Relaxed point defects in Ni5B2 (C2/c)

Each is one defect in a periodic cell, named by the atoms that it adds and removes. Nearby atoms may have rearranged, and its site needn't be the most stable one. Unless it was free, the lattice is the bulk crystal's, which may come from another functional.

One interstitial Se atom (B24Ni60Se), relaxed in r2SCAN with the lattice free:
85
Lattice="4.9649 6.8104 5.0764 -4.9156 6.7984 -5.1081 -1.3646 -0.0286 10.1849" pbc="T T T"
B -4.085 7.625 -2.115
Ni -2.192 4.065 -1.597
Ni -2.315 8.659 -1.421
Ni -2.996 6.327 -0.955
B -1.175 5.334 -0.37
B -1.145 10.045 -0.351
Ni -1.087 2.726 0.349
B -4.376 5.83 0.397
Ni -1.04 7.203 0.36
Ni -0.978 11.867 0.35
Ni -2.529 9.385 0.947
Ni -2.537 4.828 0.959
Ni -0.16 0.35 1.25
Ni -0.094 4.823 1.253
Ni -0.11 9.396 1.251
Ni -3.309 7.101 1.575
Ni 0.75 2.622 2.101
B -1.48 3.53 2.123
Ni 0.818 7.277 2.124
B -1.474 8.07 2.102
Ni 0.852 11.811 2.12
B 2.466 3.426 2.538
Ni -1.34 10.845 2.841
Ni -1.422 1.696 2.893
B 0.887 5.472 2.919
Ni -1.345 6.227 2.866
B -4.678 7.691 2.918
B 0.94 9.983 2.901
Ni -2.856 4.114 3.446
Ni 2.762 6.464 3.436
Ni -2.858 8.69 3.421
Ni -0.434 8.709 3.733
Ni -0.422 4.103 3.782
Ni -0.447 13.174 3.778
Ni -3.675 6.382 4.087
Ni 1.951 8.677 4.1
Ni 1.974 4.253 4.228
B -1.834 5.364 4.607
B 3.795 7.722 4.636
B -1.794 10.021 4.57
Ni 0.394 1.697 4.739
Ni 0.516 6.275 4.67
Ni 0.496 10.835 4.652
Ni -1.654 7.218 5.195
Ni -1.75 2.743 5.438
B 0.584 8.116 5.431
Ni -1.682 11.831 5.42
B 0.575 3.535 5.49
B -5.065 5.831 5.453
Ni -3.231 9.421 5.874
Ni -3.202 4.838 5.967
Ni 2.414 7.132 5.981
Ni -0.738 9.496 6.238
Ni -0.772 4.849 6.262
Ni -0.806 0.342 6.368
Ni 1.61 4.869 6.686
Ni -4.101 7.05 6.708
Ni 1.619 9.376 6.663
Ni 0.101 2.721 7.242
B -2.171 3.597 7.201
B 3.421 5.882 7.202
Ni 0.167 7.219 7.212
Se -2.098 7.951 7.232
Ni 0.162 11.816 7.234
Ni -2.094 1.741 7.98
B 0.195 5.383 8.011
Ni -2.079 5.918 8.008
B 0.261 9.993 8.014
Ni -2.024 10.909 8.026
Ni 2.064 6.425 8.567
Ni -1.117 4.019 8.929
Ni -1.114 13.219 8.856
Ni -1.133 8.749 9.045
Ni 1.29 4.176 9.184
Ni 1.282 8.688 9.181
B 3.139 7.713 9.743
Ni -0.262 1.714 9.765
Ni -0.221 6.25 9.77
Ni -0.173 10.826 9.78
B -0.077 3.552 10.549
B -0.053 8.082 10.576
Ni 1.762 7.196 11.074
Ni 0.948 4.983 11.677
Ni 0.94 9.416 11.726
B 2.782 5.916 12.274
